Relaxed point defects in Ca4Tb3PrAl4Te16 (P1)

Each is one defect in a periodic cell, named by the atoms that it adds and removes. Nearby atoms may have rearranged, and its site needn't be the most stable one. Unless it was free, the lattice is the bulk crystal's, which may come from another functional.

One Te vacancy (Al8Ca8Pr2Tb6Te31, charge +2), relaxed in r2SCAN+rVV10:
55
Lattice="0.0499 8.9465 7.1657 -0.0376 -8.9561 7.1589 15.3975 0.0003 -0.0193" pbc="T T T"
Ca 0.177 -0.025 0.196
Te 10.224 0.152 1.716
Te 6.337 -2.236 1.882
Te 2.685 0.281 1.939
Al 1.336 2.354 2.82
Tb 7.754 -0.02 3.543
Tb 7.634 -4.487 3.588
Ca 3.637 -2.212 3.559
Ca 11.774 2.15 3.638
Tb 7.787 4.467 3.567
Al 14.011 -2.22 4.302
Te 12.823 -4.35 5.335
Te 1.072 -2.295 5.265
Te 8.824 -2.265 5.341
Te 9.035 2.202 5.287
Te 1.236 -6.748 5.431
Te 5.166 -4.267 5.405
Te 12.8 -0.191 5.383
Te 5.24 -0.139 5.372
Te 1.293 2.38 5.417
Te 12.829 4.622 5.396
Te 5.255 4.654 5.364
Te 1.143 6.686 5.37
Te 8.895 6.706 5.372
Al 6.441 -2.206 6.455
Al 6.476 6.715 6.452
Pr 3.959 -6.68 7.059
Tb 15.329 -4.442 7.057
Ca 0.03 0.009 7.08
Pr 3.974 2.25 7.06
Ca 11.347 -2.277 7.203
Tb 15.357 4.485 7.263
Ca 11.326 6.624 7.335
Al 8.998 -6.685 7.89
Al 8.981 2.162 7.885
Te 14.036 -2.205 8.849
Te 14.027 6.739 8.844
Te 6.558 -6.707 8.95
Te 14.278 -6.645 8.944
Te 2.482 -4.515 8.887
Te 10.097 4.322 8.88
Te 10.237 -4.653 8.962
Te 10.259 0.144 8.972
Te 2.573 0.181 8.975
Te 6.554 2.195 8.969
Te 14.291 2.223 8.989
Te 2.533 4.365 8.968
Te 6.406 -2.241 9.051
Al 1.324 2.243 9.989
Ca 3.683 -2.204 10.684
Tb 7.76 -0.015 10.736
Ca 11.685 2.409 10.67
Al 14.465 -3.003 11.181
Te 9.065 2.229 12.446
Te 5.237 -0.155 12.546

One Ca vacancy (Al8Ca7Pr2Tb6Te32, charge -2), relaxed in r2SCAN+rVV10:
55
Lattice="0.0499 8.9465 7.1657 -0.0376 -8.9561 7.1589 15.3975 0.0003 -0.0193" pbc="T T T"
Te 10.196 0.14 1.748
Te 2.55 0.152 1.827
Te 6.578 2.247 1.792
Te 6.375 -2.235 1.878
Al 1.322 2.296 2.756
Ca 3.654 -2.214 3.568
Tb 7.743 -0.001 3.559
Ca 11.787 2.189 3.616
Al 14.061 -2.273 4.322
Te 1.11 -2.289 5.345
Te 8.867 -2.245 5.344
Te 12.844 -0.195 5.34
Te 9.042 2.237 5.273
Te 1.256 -6.643 5.362
Te 12.873 -4.379 5.382
Te 5.239 -4.302 5.393
Te 5.264 -0.16 5.4
Te 1.283 2.247 5.373
Te 5.231 4.625 5.39
Te 12.86 4.582 5.352
Te 8.864 6.707 5.38
Al 6.41 6.71 6.406
Al 6.484 -2.241 6.506
Tb 15.401 4.57 7.046
Pr 3.87 -6.72 7.074
Pr 3.905 2.242 7.094
Tb 0.004 -4.453 7.214
Ca 11.44 -2.259 7.224
Ca 0.021 -0.02 7.214
Ca 11.473 6.701 7.206
Al 8.98 -6.706 7.882
Al 9.027 2.223 7.888
Te 14.254 -6.717 8.906
Te 10.173 -4.641 8.944
Te 14.052 -2.287 8.901
Te 10.193 0.132 8.934
Te 14.301 2.334 8.909
Te 10.241 4.306 8.925
Te 2.526 4.428 8.923
Te 14.106 6.685 8.889
Te 2.534 -4.56 8.986
Te 6.587 2.244 8.955
Te 6.26 -2.234 9.073
Te 2.614 0.176 9.058
Al 1.333 2.26 9.903
Tb 7.64 -4.436 10.738
Tb 7.671 -0.049 10.734
Tb 7.777 4.469 10.724
Ca 11.808 2.198 10.775
Al 14.115 -2.276 11.507
Te 1.167 -2.308 12.402
Te 9.054 2.222 12.434
Te 12.81 -0.208 12.468
Te 5.223 -0.14 12.549
Ca 15.402 -0.071 14.217

One Ca vacancy (Al8Ca7Pr2Tb6Te32, charge -1, atomic moments summing to 0.6 μB), relaxed in r2SCAN+rVV10:
55
Lattice="0.0499 8.9465 7.1657 -0.0376 -8.9561 7.1589 15.3975 0.0003 -0.0193" pbc="T T T"
Te 2.553 0.143 1.818
Te 10.203 0.136 1.754
Te 6.582 2.241 1.795
Te 6.371 -2.234 1.877
Al 1.32 2.267 2.756
Tb 7.729 -4.471 3.564
Ca 3.663 -2.211 3.573
Tb 7.747 -0.003 3.563
Ca 11.767 2.196 3.614
Al 14.085 -2.268 4.323
Te 12.857 -0.19 5.321
Te 9.022 2.25 5.276
Te 1.273 -6.644 5.371
Te 12.886 -4.38 5.367
Te 5.235 -4.297 5.398
Te 1.122 -2.288 5.361
Te 8.862 -2.244 5.353
Te 5.263 -0.161 5.405
Te 1.307 2.245 5.387
Te 12.864 4.57 5.362
Te 5.189 4.659 5.355
Te 8.853 6.707 5.381
Al 6.405 6.716 6.411
Al 6.483 -2.24 6.518
Tb 15.403 4.551 7.05
Pr 3.901 -6.707 7.091
Pr 3.952 2.25 7.095
Tb -0.008 -4.458 7.21
Ca 11.435 -2.26 7.21
Ca 15.398 -0.022 7.187
Ca 11.467 6.699 7.208
Al 8.986 -6.713 7.888
Al 9.034 2.226 7.889
Te 14.251 -6.723 8.911
Te 10.174 -4.636 8.934
Te 14.048 -2.289 8.899
Te 10.193 0.125 8.922
Te 14.298 2.338 8.915
Te 10.247 4.306 8.932
Te 2.533 4.437 8.913
Te 14.123 6.67 8.878
Te 2.521 -4.565 9.014
Te 6.593 2.25 8.96
Te 6.23 -2.234 9.087
Te 2.605 0.187 9.079
Al 1.334 2.293 9.91
Tb 7.652 -4.431 10.721
Tb 7.685 -0.052 10.719
Ca 11.784 2.191 10.783
Al 14.096 -2.286 11.506
Te 1.176 -2.316 12.366
Te 9.032 2.208 12.44
Te 5.185 -0.157 12.517
Te 12.824 -0.206 12.469
Ca 0.011 -0.059 14.237

One Pr vacancy (Al8Ca8PrTb6Te32, charge -3), relaxed in r2SCAN+rVV10:
55
Lattice="0.0499 8.9465 7.1657 -0.0376 -8.9561 7.1589 15.3975 0.0003 -0.0193" pbc="T T T"
Te 6.389 -2.23 1.828
Te 10.165 0.131 1.788
Te 6.576 2.246 1.802
Te 2.516 0.191 1.876
Al 1.245 2.28 2.944
Ca 3.661 -2.26 3.534
Tb 7.636 -0.031 3.645
Ca 11.763 2.207 3.643
Tb 7.654 4.507 3.648
Al 14.071 -2.258 4.296
Te 1.105 -2.303 5.335
Te 8.844 -2.308 5.315
Te 12.849 -0.193 5.335
Te 9.021 2.232 5.295
Te 1.258 -6.672 5.393
Te 5.232 -4.367 5.379
Te 12.843 -4.368 5.351
Te 5.177 -0.14 5.409
Te 5.188 4.641 5.4
Te 12.918 4.579 5.386
Te 1.543 2.278 5.47
Al 6.407 -2.202 6.358
Al 6.452 6.676 6.361
Pr 3.85 -6.712 7.124
Tb 15.337 -4.447 7.135
Ca 15.411 8.926 7.142
Ca 11.419 -2.265 7.2
Ca 0.102 0.032 7.153
Tb 0.145 4.424 7.161
Ca 11.468 6.708 7.205
Al 8.985 -6.72 7.903
Al 8.962 2.23 7.922
Te 14.228 -6.665 8.939
Te 14.056 -2.255 8.873
Te 10.219 0.136 8.905
Te 6.508 2.237 8.857
Te 10.248 4.3 8.917
Te 2.598 4.381 8.93
Te 14.097 6.649 8.872
Te 2.456 -4.575 8.973
Te 10.154 -4.634 8.959
Te 6.395 -2.243 8.99
Te 2.637 0.178 8.965
Te 14.344 2.28 8.965
Al 1.447 2.252 9.896
Tb 7.701 0.058 10.633
Tb 7.722 4.402 10.635
Ca 3.656 -2.146 10.69
Ca 11.806 2.193 10.759
Al 14.076 -2.288 11.473
Te 9.05 2.226 12.442
Te 1.111 -2.284 12.497
Te 8.853 -2.192 12.477
Te 12.829 -0.203 12.47
Te 5.267 -0.096 12.552

One Pr vacancy (Al8Ca8PrTb6Te32, charge -2, atomic moments summing to 0.6 μB), relaxed in r2SCAN+rVV10:
55
Lattice="0.0499 8.9465 7.1657 -0.0376 -8.9561 7.1589 15.3975 0.0003 -0.0193" pbc="T T T"
Ca 15.36 -0.017 -0.004
Te 6.385 -2.226 1.83
Te 10.154 0.121 1.783
Te 6.583 2.248 1.809
Te 2.523 0.191 1.889
Al 1.267 2.282 2.96
Ca 3.695 -2.245 3.543
Ca 11.735 2.2 3.617
Tb 7.638 -0.031 3.654
Tb 7.673 4.509 3.653
Al 14.075 -2.282 4.292
Te 1.115 -2.314 5.321
Te 8.845 -2.311 5.317
Te 12.831 -0.211 5.289
Te 9.024 2.231 5.295
Te 12.912 4.585 5.348
Te 1.26 -6.676 5.422
Te 5.222 -4.373 5.371
Te 12.859 -4.383 5.355
Te 5.173 -0.144 5.434
Te 5.206 4.632 5.424
Te 1.624 2.302 5.499
Al 6.408 -2.219 6.356
Al 6.459 6.689 6.364
Pr 3.885 -6.712 7.145
Ca 0.033 0.056 7.061
Tb 0.079 4.423 7.098
Tb 15.339 -4.447 7.15
Ca 11.418 -2.27 7.198
Ca 11.471 6.709 7.207
Al 8.987 -6.72 7.9
Al 8.966 2.227 7.918
Te 14.093 -2.22 8.861
Te 10.226 0.132 8.898
Te 6.512 2.236 8.859
Te 14.3 2.282 8.937
Te 2.582 4.315 8.915
Te 10.248 4.302 8.913
Te 14.132 6.621 8.865
Te 14.249 -6.654 8.972
Te 2.466 -4.572 8.985
Te 10.155 -4.629 8.952
Te 6.401 -2.244 8.99
Te 2.547 0.207 8.991
Al 1.33 2.291 9.96
Tb 7.716 0.056 10.634
Tb 7.728 4.405 10.636
Ca 3.724 -2.194 10.718
Ca 11.774 2.192 10.77
Al 14.076 -2.265 11.462
Te 9.04 2.227 12.444
Te 1.123 -2.269 12.468
Te 8.86 -2.187 12.484
Te 12.843 -0.191 12.478
Te 5.265 -0.091 12.546

One Tb vacancy (Al8Ca8Pr2Tb5Te32, charge -3), relaxed in r2SCAN+rVV10:
55
Lattice="0.0499 8.9465 7.1657 -0.0376 -8.9561 7.1589 15.3975 0.0003 -0.0193" pbc="T T T"
Te 10.267 0.139 1.748
Te 2.529 0.19 1.815
Te 6.628 2.218 1.793
Te 6.4 -2.142 1.872
Al 1.291 2.275 2.808
Ca 3.716 -2.201 3.489
Tb 7.739 -4.316 3.579
Ca 11.644 2.147 3.642
Tb 7.792 4.365 3.575
Al 14.066 -2.269 4.316
Te 1.119 -2.308 5.317
Te 12.845 -0.204 5.334
Te 8.95 2.14 5.294
Te 5.195 4.62 5.315
Te 1.331 -6.67 5.43
Te 12.854 -4.379 5.352
Te 5.168 -4.3 5.357
Te 8.816 -2.19 5.361
Te 5.128 -0.217 5.422
Te 1.33 2.28 5.413
Te 12.88 4.585 5.37
Te 8.835 6.681 5.37
Al 6.465 -2.214 6.417
Al 6.431 6.644 6.498
Pr 4.078 2.156 7.033
Pr 4.091 -6.716 7.143
Tb 15.334 -4.463 7.12
Ca 15.382 -0.03 7.128
Tb 15.374 4.499 7.133
Ca 11.327 -2.263 7.175
Ca 11.42 6.78 7.23
Al 9.061 2.311 7.836
Al 9.021 -6.801 7.919
Te 10.213 -4.651 8.932
Te 2.494 -4.586 8.93
Te 14.037 -2.289 8.86
Te 10.207 0.169 8.908
Te 2.552 4.346 8.916
Te 14.118 6.673 8.882
Te 14.238 -6.653 8.967
Te 2.546 0.2 9.015
Te 6.622 2.288 8.987
Te 14.293 2.283 8.959
Te 10.274 4.352 8.965
Te 6.392 -2.255 9.05
Al 1.307 2.289 9.996
Ca 3.668 -2.217 10.668
Tb 7.761 -0.013 10.722
Ca 11.718 2.199 10.794
Al 14.062 -2.291 11.459
Te 12.853 -0.201 12.438
Te 8.999 2.246 12.438
Te 1.115 -2.298 12.486
Te 5.209 -0.197 12.528
Ca 15.359 -0.003 14.285

One Tb vacancy (Al8Ca8Pr2Tb5Te32, charge -2, atomic moments summing to 0.6 μB), relaxed in r2SCAN+rVV10:
55
Lattice="0.0499 8.9465 7.1657 -0.0376 -8.9561 7.1589 15.3975 0.0003 -0.0193" pbc="T T T"
Te 10.209 0.158 1.74
Te 2.527 0.187 1.824
Te 6.63 2.18 1.839
Te 6.426 -2.143 1.864
Al 1.268 2.263 2.811
Ca 3.719 -2.202 3.494
Tb 7.711 -4.348 3.554
Tb 7.798 4.381 3.583
Ca 11.67 2.187 3.699
Al 14.074 -2.266 4.316
Te 1.123 -2.306 5.323
Te 12.852 -0.192 5.323
Te 8.951 2.142 5.278
Te 5.207 4.611 5.311
Te 1.333 -6.661 5.429
Te 12.849 -4.368 5.354
Te 5.176 -4.303 5.37
Te 8.825 -2.218 5.354
Te 5.166 -0.195 5.386
Te 1.313 2.276 5.413
Te 12.896 4.581 5.375
Te 8.847 6.688 5.367
Al 6.455 -2.203 6.41
Al 6.435 6.641 6.485
Pr 4.057 2.154 7.025
Pr 4.065 -6.724 7.14
Tb 15.33 -4.456 7.123
Ca 15.383 -0.032 7.137
Tb 15.391 4.504 7.149
Ca 11.355 -2.239 7.177
Ca 11.428 6.701 7.211
Al 9.075 2.303 7.827
Al 8.957 -6.727 7.887
Te 10.222 -4.659 8.917
Te 2.482 -4.599 8.938
Te 14.032 -2.282 8.879
Te 10.211 0.172 8.913
Te 2.565 4.348 8.917
Te 14.101 6.689 8.884
Te 14.208 -6.657 8.96
Te 6.391 -2.267 9.042
Te 2.558 0.191 9.013
Te 6.629 2.272 8.962
Te 14.305 2.283 8.964
Te 10.266 4.347 8.976
Al 1.321 2.283 9.991
Ca 3.66 -2.225 10.673
Tb 7.754 -0.024 10.708
Ca 11.744 2.206 10.788
Al 14.056 -2.275 11.476
Te 9.013 2.24 12.427
Te 1.108 -2.289 12.492
Te 5.221 -0.196 12.528
Te 12.826 -0.191 12.479
Ca 15.369 0.002 14.287

One Al vacancy (Al7Ca8Pr2Tb6Te32, charge -2, atomic moments summing to 0.5 μB), relaxed in r2SCAN+rVV10:
55
Lattice="0.0499 8.9465 7.1657 -0.0376 -8.9561 7.1589 15.3975 0.0003 -0.0193" pbc="T T T"
Ca 15.353 -0.021 0.003
Te 6.385 -2.236 1.805
Te 10.211 0.137 1.753
Te 2.538 0.184 1.878
Al 1.324 2.306 2.828
Tb 7.648 -4.355 3.484
Ca 3.778 -2.211 3.529
Tb 7.665 -0.123 3.482
Ca 11.744 2.188 3.625
Tb 7.74 4.489 3.642
Al 14.071 -2.273 4.321
Te 1.133 -2.298 5.312
Te 12.835 -0.205 5.333
Te 9.022 2.17 5.265
Te 5.241 4.534 5.264
Te 1.255 -6.683 5.426
Te 12.858 -4.372 5.379
Te 5.195 -4.32 5.419
Te 8.847 -2.244 5.388
Te 5.228 -0.142 5.432
Te 1.296 2.278 5.432
Te 12.892 4.575 5.361
Te 1.148 6.655 5.363
Al 6.434 -2.244 6.455
Pr 3.981 -6.814 7.046
Pr 4.025 2.347 7.047
Tb 15.364 -4.443 7.142
Ca 15.394 -0.03 7.139
Ca 11.412 -2.255 7.242
Tb 15.363 4.502 7.161
Ca 11.38 6.694 7.171
Al 8.993 -6.725 7.867
Al 9.035 2.235 7.871
Te 6.569 -6.707 8.945
Te 10.19 -4.655 8.94
Te 2.526 -4.577 8.932
Te 14.076 -2.275 8.894
Te 10.198 0.139 8.931
Te 6.61 2.24 8.948
Te 10.252 4.301 8.93
Te 14.053 6.668 8.889
Te 14.266 -6.648 8.966
Te 6.382 -2.24 9.045
Te 2.598 0.186 8.992
Te 14.305 2.265 8.968
Te 2.513 4.381 8.979
Al 1.327 2.243 9.986
Ca 3.709 -2.221 10.765
Tb 7.719 -0.02 10.801
Ca 11.747 2.194 10.789
Al 14.071 -2.274 11.488
Te 5.227 -0.054 12.429
Te 9.027 2.288 12.426
Te 8.8 -2.247 12.5
Te 12.833 -0.2 12.48

One interstitial Te atom (Al8Ca8Pr2Tb6Te33, charge -2), relaxed in r2SCAN+rVV10:
57
Lattice="0.0499 8.9465 7.1657 -0.0376 -8.9561 7.1589 15.3975 0.0003 -0.0193" pbc="T T T"
Te 2.288 0.051 1.832
Te 10.192 0.062 1.86
Te 6.346 -2.15 1.953
Al 1.166 2.252 2.802
Ca 3.609 -2.336 3.547
Tb 7.766 -4.431 3.562
Tb 7.307 0.246 3.583
Ca 11.707 2.184 3.646
Tb 7.326 4.254 3.585
Te 4.935 2.261 3.657
Al 14.006 -2.257 4.263
Te 12.792 -4.39 5.255
Te 1.051 -2.319 5.293
Te 8.75 -2.138 5.314
Te 12.808 -0.206 5.339
Te 8.958 2.241 5.275
Te 8.798 6.609 5.313
Te 5.225 -4.558 5.353
Te 1.177 2.258 5.403
Te 12.867 4.565 5.38
Te 1.47 -6.684 5.482
Te 5.093 -0.558 5.652
Te 5.12 5.079 5.651
Al 6.449 -2.56 6.522
Al 6.508 7.052 6.531
Pr 4.072 2.266 6.727
Tb 15.269 -4.51 7.035
Ca 11.343 -2.328 7.148
Tb 15.375 4.518 7.142
Ca 15.379 -0.059 7.157
Ca 11.391 6.754 7.152
Pr 4.065 -6.71 7.631
Al 9.532 -6.726 7.704
Al 8.955 2.238 7.87
Te 7.078 -6.701 8.394
Te 13.998 -2.317 8.822
Te 10.172 0.115 8.809
Te 2.625 4.336 8.828
Te 10.215 4.324 8.838
Te 14.042 6.684 8.835
Te 14.132 -6.68 8.875
Te 2.671 0.25 8.881
Te 10.188 -4.578 9.039
Te 2.261 -4.481 8.98
Te 6.552 2.251 8.967
Te 14.455 2.278 9.007
Te 6.339 -2.305 9.112
Al 1.482 2.281 10.03
Ca 11.839 2.181 10.563
Ca 3.612 -2.06 10.722
Tb 7.795 -0.043 10.719
Al 14.005 -2.31 11.414
Te 9.27 2.228 12.264
Te 12.758 -0.213 12.358
Te 1.047 -2.289 12.453
Te 5.272 0.113 12.528
Ca 15.27 0.009 14.182

One interstitial Te atom (Al8Ca8Pr2Tb6Te33, charge -1, atomic moments summing to 0.6 μB), relaxed in r2SCAN+rVV10:
57
Lattice="0.0499 8.9465 7.1657 -0.0376 -8.9561 7.1589 15.3975 0.0003 -0.0193" pbc="T T T"
Te 2.297 0.06 1.817
Te 6.331 -2.149 1.943
Te 10.2 0.054 1.878
Al 1.162 2.256 2.776
Ca 3.59 -2.31 3.545
Te 5.085 2.243 3.5
Tb 7.751 -4.418 3.559
Tb 7.39 0.196 3.58
Tb 7.407 4.303 3.59
Ca 11.735 2.183 3.685
Al 14.006 -2.263 4.266
Te 5.2 -4.519 5.332
Te 12.779 -4.385 5.271
Te 1.049 -2.321 5.295
Te 8.759 -2.152 5.332
Te 12.819 -0.205 5.341
Te 8.966 2.241 5.284
Te 8.807 6.624 5.334
Te 1.255 2.266 5.377
Te 12.878 4.564 5.381
Te 1.405 -6.681 5.453
Te 5.109 -0.509 5.639
Te 5.127 5.023 5.635
Al 6.441 -2.539 6.513
Al 6.493 7.022 6.519
Pr 4.078 2.258 6.801
Tb 15.255 -4.493 7.044
Ca 15.391 -0.048 7.142
Tb 15.384 4.516 7.137
Ca 11.364 -2.301 7.157
Ca 11.408 6.724 7.165
Pr 3.969 -6.719 7.48
Al 9.583 -6.722 7.773
Al 8.953 2.236 7.887
Te 6.998 -6.684 8.376
Te 14.009 -2.3 8.827
Te 10.172 0.122 8.839
Te 2.621 4.337 8.839
Te 14.052 6.675 8.84
Te 14.125 -6.67 8.879
Te 2.665 0.254 8.897
Te 10.211 4.313 8.871
Te 2.281 -4.491 8.957
Te 6.552 2.246 8.992
Te 14.418 2.277 8.982
Te 10.209 -4.567 9.063
Te 6.322 -2.31 9.103
Al 1.44 2.285 10.005
Ca 11.823 2.179 10.619
Ca 3.589 -2.089 10.715
Tb 7.783 -0.06 10.714
Al 14.005 -2.306 11.416
Te 12.739 -0.225 12.375
Te 9.186 2.228 12.356
Te 1.045 -2.281 12.455
Te 5.248 0.07 12.5
Ca 15.253 0.005 14.188

One interstitial Pr atom (Al8Ca8Pr3Tb6Te32, charge +3), relaxed in r2SCAN+rVV10:
57
Lattice="0.0499 8.9465 7.1657 -0.0376 -8.9561 7.1589 15.3975 0.0003 -0.0193" pbc="T T T"
Te 10.138 0.102 1.696
Te 2.573 0.188 1.838
Te 6.386 -2.262 1.875
Te 6.549 2.246 1.866
Al 1.334 2.28 2.805
Ca 11.774 2.184 3.285
Ca 3.662 -2.18 3.529
Tb 7.734 -0.05 3.538
Tb 7.659 -4.459 3.629
Al 14.146 -2.344 4.265
Te 12.867 -0.153 5.234
Te 1.134 -2.277 5.315
Te 9.094 2.225 5.318
Te 12.927 4.527 5.273
Te 1.265 -6.683 5.409
Te 5.174 -4.291 5.384
Te 12.841 -4.304 5.38
Te 8.856 -2.25 5.355
Te 5.268 -0.152 5.385
Te 1.234 2.274 5.412
Te 5.282 4.63 5.379
Te 8.898 6.703 5.361
Al 6.449 -2.249 6.44
Al 6.491 6.706 6.444
Pr 3.927 2.236 6.97
Pr 3.93 -6.716 7.09
Tb 15.369 -4.431 7.13
Pr 11.973 2.176 7.071
Ca 15.444 8.907 7.133
Ca 11.385 -2.262 7.216
Ca 0.076 -0.072 7.19
Tb 0.075 4.556 7.173
Ca 11.434 6.681 7.211
Al 8.912 -6.722 7.899
Al 8.75 2.227 7.935
Te 14.313 -6.671 8.883
Te 2.511 -4.57 8.933
Te 10.146 -4.627 8.881
Te 14.021 -2.273 8.861
Te 10.207 0.197 8.941
Te 10.235 4.226 8.939
Te 2.581 4.376 8.93
Te 14.065 6.669 8.868
Te 6.401 -2.214 9.038
Te 2.628 0.181 8.99
Te 6.434 2.237 9.065
Te 14.335 2.284 9.071
Al 1.482 2.265 10.015
Tb 7.723 -4.438 10.703
Ca 3.674 -2.252 10.69
Tb 7.687 -0.026 10.8
Ca 11.763 2.197 11.05
Al 14.131 -2.198 11.422
Te 1.128 -2.315 12.469
Te 12.816 -0.266 12.508
Te 8.967 2.23 12.461
Te 5.208 -0.185 12.555

One interstitial Pr atom (Al8Ca8Pr3Tb6Te32, charge +2, atomic moments summing to 0.5 μB), loosely relaxed in r2SCAN+rVV10:
57
Lattice="0.0499 8.9465 7.1657 -0.0376 -8.9561 7.1589 15.3975 0.0003 -0.0193" pbc="T T T"
Te 10.154 0.116 1.697
Te 2.574 0.191 1.83
Te 6.386 -2.245 1.879
Te 6.55 2.245 1.85
Al 1.309 2.273 2.793
Ca 11.752 2.197 3.373
Ca 3.666 -2.167 3.542
Tb 7.749 -0.036 3.546
Tb 7.669 -4.461 3.613
Al 14.144 -2.346 4.28
Te 12.851 -0.186 5.232
Te 1.14 -2.28 5.332
Te 9.062 2.227 5.289
Te 12.892 4.583 5.257
Te 1.186 6.611 5.348
Te 1.277 -6.677 5.398
Te 5.179 -4.282 5.383
Te 12.842 -4.326 5.378
Te 8.858 -2.255 5.357
Te 5.275 -0.133 5.394
Te 1.236 2.252 5.402
Te 5.288 4.625 5.384
Te 8.9 6.707 5.36
Al 6.452 -2.237 6.442
Al 6.497 6.704 6.445
Pr 3.91 2.247 7.005
Pr 3.931 -6.712 7.077
Tb 15.359 -4.441 7.127
Pr 11.933 2.199 7.068
Tb 15.394 4.486 7.15
Ca 0.051 8.898 7.145
Ca 11.407 -2.264 7.219
Ca 0.043 -0.061 7.192
Ca 11.454 6.698 7.215
Al 8.92 -6.72 7.89
Al 8.821 2.217 7.914
Te 14.283 -6.684 8.883
Te 2.504 -4.578 8.934
Te 10.151 -4.629 8.874
Te 14.043 -2.284 8.878
Te 2.57 4.422 8.91
Te 14.084 6.659 8.876
Te 6.388 -2.234 9.042
Te 2.618 0.181 9
Te 10.187 0.154 8.96
Te 6.475 2.24 9.024
Te 10.218 4.269 8.956
Te 14.342 2.262 9.102
Al 1.478 2.3 9.988
Tb 7.735 -4.451 10.707
Ca 3.665 -2.255 10.705
Tb 7.699 -0.027 10.776
Ca 11.767 2.187 10.972
Al 14.16 -2.196 11.45
Te 12.836 -0.246 12.506
Te 8.978 2.226 12.45
Te 5.213 -0.186 12.553

One interstitial Tb atom (Al8Ca8Pr2Tb7Te32, charge +3), relaxed in r2SCAN+rVV10:
57
Lattice="0.0499 8.9465 7.1657 -0.0376 -8.9561 7.1589 15.3975 0.0003 -0.0193" pbc="T T T"
Te 10.145 0.108 1.703
Te 2.577 0.188 1.831
Te 6.396 -2.26 1.87
Te 6.55 2.246 1.862
Al 1.336 2.28 2.803
Ca 11.786 2.185 3.306
Ca 3.661 -2.185 3.53
Tb 7.74 -0.046 3.541
Tb 7.687 -4.462 3.61
Al 14.13 -2.297 4.287
Te 1.125 -2.257 5.324
Te 8.865 -2.253 5.347
Te 12.83 -0.098 5.302
Te 9.14 2.223 5.324
Te 12.89 4.483 5.33
Te 1.154 6.621 5.315
Te 1.244 -6.684 5.397
Te 5.197 -4.3 5.366
Te 12.833 -4.28 5.374
Te 5.271 -0.154 5.387
Te 1.229 2.272 5.412
Te 5.287 4.633 5.384
Al 6.457 -2.254 6.433
Al 6.499 6.714 6.437
Pr 3.921 2.237 6.974
Pr 3.924 -6.716 7.074
Tb 15.362 -4.431 7.126
Tb 11.943 2.183 7.085
Ca 15.439 8.903 7.127
Ca 11.378 -2.262 7.227
Ca 0.051 -0.067 7.201
Tb 0.047 4.549 7.183
Ca 11.431 6.684 7.225
Al 8.916 -6.723 7.897
Al 8.772 2.229 7.921
Te 14.313 -6.674 8.883
Te 2.513 -4.57 8.926
Te 10.151 -4.633 8.886
Te 14.013 -2.293 8.876
Te 10.262 0.227 8.91
Te 10.286 4.199 8.911
Te 2.557 4.369 8.933
Te 14.062 6.689 8.887
Te 6.412 -2.218 9.034
Te 2.608 0.181 8.991
Te 6.455 2.237 9.049
Te 14.273 2.276 9.028
Al 1.438 2.259 10
Tb 7.73 -4.444 10.707
Ca 3.675 -2.248 10.692
Tb 7.719 -0.025 10.779
Ca 11.78 2.197 11.05
Al 14.116 -2.234 11.437
Te 8.869 -2.251 12.516
Te 12.809 -0.288 12.502
Te 5.232 -0.171 12.539
Te 8.981 2.228 12.456

One interstitial Tb atom (Al8Ca8Pr2Tb7Te32, charge +2, atomic moments summing to 0.5 μB), relaxed in r2SCAN+rVV10:
57
Lattice="0.0499 8.9465 7.1657 -0.0376 -8.9561 7.1589 15.3975 0.0003 -0.0193" pbc="T T T"
Te 10.158 0.12 1.703
Te 2.577 0.191 1.821
Te 6.551 2.244 1.849
Te 6.395 -2.241 1.876
Al 1.31 2.273 2.789
Ca 11.767 2.197 3.376
Ca 3.67 -2.162 3.549
Tb 7.695 -4.464 3.591
Tb 7.756 -0.03 3.552
Al 14.13 -2.297 4.302
Te 1.133 -2.265 5.338
Te 8.867 -2.259 5.348
Te 12.817 -0.124 5.299
Te 9.12 2.227 5.299
Te 12.854 4.528 5.319
Te 1.175 6.586 5.345
Te 1.256 -6.677 5.38
Te 5.2 -4.289 5.366
Te 12.836 -4.3 5.371
Te 5.285 -0.126 5.407
Te 1.224 2.251 5.401
Te 5.294 4.626 5.39
Al 6.461 -2.242 6.437
Al 6.505 6.712 6.439
Pr 3.892 2.251 7.011
Pr 3.925 -6.712 7.059
Tb 15.352 -4.44 7.123
Tb 11.911 2.206 7.089
Ca 0.049 8.888 7.136
Ca 11.401 -2.264 7.228
Ca 0.024 -0.061 7.203
Tb 15.381 4.48 7.162
Ca 11.451 6.699 7.228
Al 8.923 -6.72 7.892
Al 8.833 2.22 7.905
Te 14.285 -6.691 8.873
Te 2.505 -4.579 8.924
Te 10.157 -4.632 8.879
Te 14.031 -2.304 8.892
Te 10.244 0.187 8.927
Te 10.268 4.24 8.929
Te 2.549 4.423 8.922
Te 14.08 6.671 8.895
Te 6.401 -2.237 9.039
Te 2.597 0.18 9.002
Te 6.486 2.24 9.009
Te 14.272 2.252 9.05
Al 1.433 2.297 9.964
Tb 7.743 -4.458 10.713
Ca 3.668 -2.256 10.707
Tb 7.731 -0.025 10.752
Ca 11.775 2.19 10.986
Al 14.143 -2.238 11.465
Te 8.984 2.226 12.448
Te 8.873 -2.247 12.513
Te 12.828 -0.269 12.498
Te 5.236 -0.174 12.536
